Relaxed surfaces of MnGaSi (I4/mmm)

Miller indices refer to the conventional cell with roughly a = 3.0 Å, c = 18.7 Å. A slab's termination, or an adsorbate's site, needn't be the most stable one. Unless it was free, the lattice is the bulk crystal's, which may come from another functional.

A (001) slab (2 Ga, 2 Mn and 2 Si atoms), relaxed in RPBE:
6
Lattice="2.9826 0 0 0 2.9826 0 0 0 21.1132" pbc="T T F"
Ga 0 0 7.208
Mn 1.491 1.491 8.761
Si 0 0 9.855
Si 1.491 1.491 11.258
Mn 0 0 12.352
Ga 1.491 1.491 13.905

A (001) slab with C added as an adsorbate (1 C, 8 Ga, 8 Mn and 8 Si atoms), relaxed in RPBE with the first 12 atoms held:
25
Lattice="5.9653 0 0 0 5.9653 0 0 0 21.1132" pbc="T T F"
Ga 0 0 5.958
Ga 2.983 0 5.958
Ga 0 2.983 5.958
Ga 2.983 2.983 5.958
Mn 1.491 1.491 7.511
Mn 4.474 1.491 7.511
Mn 1.491 4.474 7.511
Mn 4.474 4.474 7.511
Si 0 0 8.605
Si 2.983 0 8.605
Si 0 2.983 8.605
Si 2.983 2.983 8.605
Si 1.485 1.485 10.032
Si 4.48 1.486 10.032
Si 1.486 4.48 10.032
Si 4.48 4.48 10.031
Mn 2.982 2.982 11.007
Mn 2.983 0 11.095
Mn 0 2.983 11.095
Mn 0 0 11.186
Ga 1.555 1.555 12.729
Ga 4.409 1.557 12.727
Ga 1.557 4.409 12.727
Ga 4.407 4.407 12.726
C 2.979 2.979 13.337

A (001) slab with C added as an adsorbate (1 C, 8 Ga, 8 Mn and 8 Si atoms), relaxed in RPBE with the first 12 atoms held:
25
Lattice="5.9653 0 0 0 5.9653 0 0 0 21.1132" pbc="T T F"
Ga 0 0 5.958
Ga 2.983 0 5.958
Ga 0 2.983 5.958
Ga 2.983 2.983 5.958
Mn 1.491 1.491 7.511
Mn 4.474 1.491 7.511
Mn 1.491 4.474 7.511
Mn 4.474 4.474 7.511
Si 0 0 8.605
Si 2.983 0 8.605
Si 0 2.983 8.605
Si 2.983 2.983 8.605
Si 1.491 1.528 10.027
Si 4.474 1.487 10.005
Si 1.491 4.438 10.027
Si 4.474 4.478 10.005
Mn 0.066 0 11.141
Mn 2.917 0 11.141
Mn 2.984 2.983 11.099
Mn 5.964 2.983 11.099
C 1.491 0 12.607
Ga 4.474 1.526 12.568
Ga 4.474 4.439 12.568
Ga 1.491 1.816 13.032
Ga 1.491 4.149 13.032

A (001) slab with CO added as an adsorbate (1 C, 8 Ga, 8 Mn, 1 O and 8 Si atoms), relaxed in RPBE with the first 12 atoms held:
26
Lattice="5.9653 0 0 0 5.9653 0 0 0 21.1132" pbc="T T F"
Ga 0 0 5.958
Ga 2.983 0 5.958
Ga 0 2.983 5.958
Ga 2.983 2.983 5.958
Mn 1.491 1.491 7.511
Mn 4.474 1.491 7.511
Mn 1.491 4.474 7.511
Mn 4.474 4.474 7.511
Si 0 0 8.605
Si 2.983 0 8.605
Si 0 2.983 8.605
Si 2.983 2.983 8.605
Si 1.492 1.498 10.03
Si 4.474 1.492 9.995
Si 1.492 4.467 10.03
Si 4.474 4.473 9.995
Mn 0.005 0 11.084
Mn 2.977 0 11.085
Mn 2.99 2.983 11.106
Mn 5.958 2.983 11.105
Ga 4.475 1.455 12.575
Ga 4.475 4.51 12.575
Ga 1.491 1.463 12.794
Ga 1.491 4.502 12.794
C 1.5 0 14.494
O 1.522 0 15.671

A (001) slab with CO added as an adsorbate (1 C, 8 Ga, 8 Mn, 1 O and 8 Si atoms), relaxed in RPBE with the first 12 atoms held:
26
Lattice="5.9653 0 0 0 5.9653 0 0 0 21.1132" pbc="T T F"
Ga 0 0 5.958
Ga 2.983 0 5.958
Ga 0 2.983 5.958
Ga 2.983 2.983 5.958
Mn 1.491 1.491 7.511
Mn 4.474 1.491 7.511
Mn 1.491 4.474 7.511
Mn 4.474 4.474 7.511
Si 0 0 8.605
Si 2.983 0 8.605
Si 0 2.983 8.605
Si 2.983 2.983 8.605
Si 1.492 1.491 9.985
Si 4.474 1.491 10.009
Si 1.492 4.474 10.009
Si 4.474 4.474 10.023
Mn 0.014 0.014 11.103
Mn 2.969 0.014 11.103
Mn 0.015 2.969 11.103
Mn 2.969 2.969 11.103
Ga 1.492 1.493 12.662
Ga 4.474 1.491 12.653
Ga 1.492 4.475 12.653
Ga 4.475 4.473 12.66
C 1.498 1.475 14.757
O 1.502 1.467 15.909
